Crystal record: Fr2In2I3Br (Pm)

Fr2In2I3Br was derived from FrTlBr2 (R-3m; itself a constructed crystal) by replacing 75% of the Br by I in an ordered pattern, then replacing Tl by In.

How was it computed?
PBEsol: plane-wave DFT (our DFT code), gave the structure
HSE06: hybrid DFT (our DFT code), at the PBEsol geometry
mTASK: meta-GGA DFT (VASP), at the PBEsol geometry

Computing times, on virtual CPUs of a shared AMD EPYC server
Method | k-points | One run
PBEsol (our DFT code) | 5×3×3 | 74 s on 1 CPU
mTASK (VASP) | 5×3×3 | not given
HSE06 (our DFT code) | 3×2×2 | 80 s on 2 CPUs
DD-r2SCANH (VASP) | 3×2×2 | not given
One run is the wall time to compute the 8-atom cell from scratch, at fixed geometry with those k-points, plus any analysis of its bands, orbitals and charges, which differs between methods. One run of DD-r2SCANH (VASP) leaves out the run for its permittivity.

Spin-orbit coupling is left out of the properties listed below, though the crystal holds I. The formation energy's elemental references include the Br2 molecule and the I2 molecule. mTASK is a more strongly nonlocal form of the meta-GGA TASK, made for the gaps of low-dimensional materials.

Where are the atoms?
data_Fr2In2I3Br
_symmetry_space_group_name_H-M 'Pm'
_symmetry_Int_Tables_number 6
_cell_length_a 8.794
_cell_length_b 5.077
_cell_length_c 8.866
_cell_angle_alpha 90
_cell_angle_beta 109.28
_cell_angle_gamma 90
loop_
_atom_site_label
_atom_site_fract_x
_atom_site_fract_y
_atom_site_fract_z
I1 0.7582 0 0.2834
I2 0.2671 0.5 0.2899
I3 0.2343 0 0.71
Br1 0.7448 0.5 0.7236
In1 0.9904 0.5 0.5047
In2 0.5113 0 0.5101
Fr1 0.9907 0 0.989
Fr2 0.5032 0.5 0.9893

What is known of its stability?
At 0 K, PBEsol finds a vibration that is very soft or unstable.

What does the calculation predict?
Property | PBEsol | HSE06 | mTASK
Band gap (eV) | 2.12 | 2.88 | 4.17
Formation energy (eV/atom) | −1.094 | n/a | n/a
Volume per atom (Å³) | 46.70 | n/a | n/a
Harmonic-mean electron mass (m_e) | 0.406 | n/a | 0.585

In PBEsol the gap is indirect; the valence edge is mainly I p and In s; the conduction edge is mainly In p. r2SCAN in our DFT code has no result, as its relaxation didn't settle in 14 steps. r2SCAN in the program VASP has no result, as its relaxation didn't settle in 14 steps.